Relaxed surfaces of Cu2Au5In (I4/mmm)

Miller indices refer to the conventional cell with roughly a = 5.9 Å, c = 8.0 Å. A slab's termination, or an adsorbate's site, needn't be the most stable one. Unless it was free, the lattice is the bulk crystal's, which may come from another functional.

A (101) slab (10 Au, 4 Cu and 2 In atoms), relaxed in RPBE with the first 8 atoms held:
16
Lattice="5.8257 0 0 2.8762 5.0662 0 0 0 21.4894" pbc="T T F"
Au 7.206 2.477 5.886
Au 5.712 5.044 5.886
Au 8.673 5.05 5.895
Cu 4.276 2.49 6.038
Cu 1.475 0.859 8.303
Au 4.388 0.859 8.303
Au 2.913 3.392 8.303
In 5.826 3.392 8.303
Au 2.961 1.724 10.671
Au 5.885 1.7 10.693
Au 4.384 4.279 10.693
Cu 7.316 4.26 10.677
Cu 4.495 2.617 12.885
Au 3.112 0.075 13.083
Au 1.602 2.669 13.083
In 0.186 0.108 13.392

A (101) slab with CO2H added as an adsorbate (10 Au, 1 C, 4 Cu, 1 H, 2 In and 2 O atoms), relaxed in RPBE with the first 8 atoms held:
20
Lattice="5.8257 0 0 2.8762 5.0662 0 0 0 21.4894" pbc="T T F"
Au 7.206 2.477 5.886
Au 5.712 5.044 5.886
Au 8.673 5.05 5.895
Cu 4.276 2.49 6.038
Cu 1.475 0.859 8.303
Au 4.388 0.859 8.303
Au 2.913 3.392 8.303
In 5.826 3.392 8.303
Au 2.88 1.634 10.558
Cu 7.288 4.226 10.629
Au 5.857 1.754 10.714
Au 4.359 4.226 10.787
Au 4.196 0.657 12.941
Au 2.615 3.189 12.959
Cu 5.587 3.206 13.111
In 1.235 0.734 13.413
C 5.308 3.63 15.026
O 4.711 4.641 15.468
O 5.797 2.75 15.94
H 5.57 3.1 16.831

A (101) slab with CO2H added as an adsorbate (10 Au, 1 C, 4 Cu, 1 H, 2 In and 2 O atoms), relaxed in RPBE with the first 8 atoms held:
20
Lattice="5.8257 0 0 2.8762 5.0662 0 0 0 21.4894" pbc="T T F"
Au 7.206 2.477 5.886
Au 5.712 5.044 5.886
Au 8.673 5.05 5.895
Cu 4.276 2.49 6.038
Cu 1.475 0.859 8.303
Au 4.388 0.859 8.303
Au 2.913 3.392 8.303
In 5.826 3.392 8.303
Au 2.829 1.687 10.537
Cu 7.268 4.233 10.614
Au 4.404 4.221 10.734
Au 5.81 1.693 10.784
Au 4.019 0.651 12.93
Au 2.612 3.284 12.921
Cu 5.543 3.221 13.066
In 1.187 0.711 13.449
O 5.504 3.175 15.097
O 0.784 1.241 15.628
C 5.98 2.312 15.895
H 5.826 2.522 16.975

A (101) slab (10 Au, 4 Cu and 2 In atoms), relaxed in RPBE with the first 8 atoms held:
16
Lattice="5.8257 0 0 2.8762 5.0662 0 0 0 21.4894" pbc="T T F"
Au 7.206 2.477 5.886
Au 5.712 5.044 5.886
Au 8.673 5.05 5.895
Cu 4.276 2.49 6.038
Cu 1.475 0.859 8.303
Au 4.388 0.859 8.303
Au 2.913 3.392 8.303
In 5.826 3.392 8.303
Au 2.902 1.682 10.611
Au 5.862 1.715 10.675
Au 4.373 4.249 10.68
Cu 7.294 4.248 10.703
Cu 5.827 3.393 12.823
Au 4.305 0.784 13.067
Au 2.798 3.342 13.066
In 1.403 0.808 13.323
